Relaxed crystal structures

Zn2NBr (I-42d), relaxed in r2SCAN:
{"group": "I-42d", "cell": {"a": 5.415, "c": 9.631}, "sites": [["Zn", "8d", 0.1066, 0.25, 0.125], ["N", "4a", 0, 0, 0], ["Br", "4b", 0, 0, 0.5]]}

Zn2NBr (Ima2), relaxed in r2SCAN:
{"group": "Ima2", "cell": {"a": 6.123, "b": 7.944, "c": 5.966}, "sites": [["Zn", "4a", 0, 0, 0.932], ["Zn", "4b", 0.25, 0.177, 0.3021], ["N", "4b", 0.25, 0.1277, -0.0132], ["Br", "4b", 0.25, 0.8845, 0.4873]]}

Zn4N2BrCl (P21), relaxed in r2SCAN:
{"group": "P2_1", "cell": {"a": 7.554, "b": 6.027, "c": 6.147, "beta": 90}, "sites": [["Zn", "2a", 0.0038, -0.0634, -0.0024], ["Zn", "2a", 0.4656, 0, 0.526], ["Zn", "2a", 0.6681, 0.169, 0.1189], ["Zn", "2a", 0.8175, 0.1812, 0.6211], ["N", "2a", 0.1301, 0.6847, 0.0738], ["N", "2a", 0.3752, 0.715, 0.5776], ["Cl", "2a", 0.6031, 0.7148, 0.0878], ["Br", "2a", 0.8757, 0.706, 0.5813]]}

Zn2NCl (P21), relaxed in r2SCAN:
{"group": "P2_1", "cell": {"a": 7.419, "b": 5.977, "c": 6.112, "beta": 89.99}, "sites": [["Zn", "2a", 0.0016, -0.0634, -0.0043], ["Zn", "2a", 0.4654, 0.0065, 0.5263], ["Zn", "2a", 0.6652, 0.1758, 0.1127], ["Zn", "2a", 0.8299, 0.1819, 0.6084], ["N", "2a", 0.1302, 0.6873, 0.081], ["N", "2a", 0.3736, 0.7211, 0.5812], ["Cl", "2a", 0.6129, 0.7149, 0.0884], ["Cl", "2a", 0.8848, 0.7205, 0.5805]]}

MgZnNBr (I212121), relaxed in r2SCAN:
{"group": "I2_12_12_1", "cell": {"a": 5.736, "b": 5.421, "c": 9.658}, "sites": [["Zn", "4a", 0.0701, 0, 0.25], ["Mg", "4b", 0.25, 0.6076, 0], ["N", "4c", 0, 0.75, 0.1236], ["Br", "4c", 0, 0.75, 0.6242]]}

Zn2NI (I-42d), relaxed in r2SCAN:
{"group": "I-42d", "cell": {"a": 5.716, "c": 9.595}, "sites": [["Zn", "8d", 0.0744, 0.25, 0.125], ["N", "4a", 0, 0, 0], ["I", "4b", 0, 0, 0.5]]}

CdZn3N2Cl2 (Pc), relaxed in r2SCAN:
{"group": "Pn", "cell": {"a": 5.973, "b": 6.433, "c": 7.707, "beta": 89.88}, "sites": [["Zn", "2a", 0, 0.729, 0.03], ["Zn", "2a", 0.4992, 0.7217, 1.0177], ["Cd", "2a", 0.2352, 0.8608, 0.6807], ["Zn", "2a", 0.7291, 0.6431, 0.353], ["N", "2a", 0.7432, 0.8075, 0.1448], ["N", "2a", 0.2438, 0.6495, 0.8991], ["Cl", "2a", 0.7446, 0.846, 0.6131], ["Cl", "2a", 0.251, 0.6562, 0.3869]]}
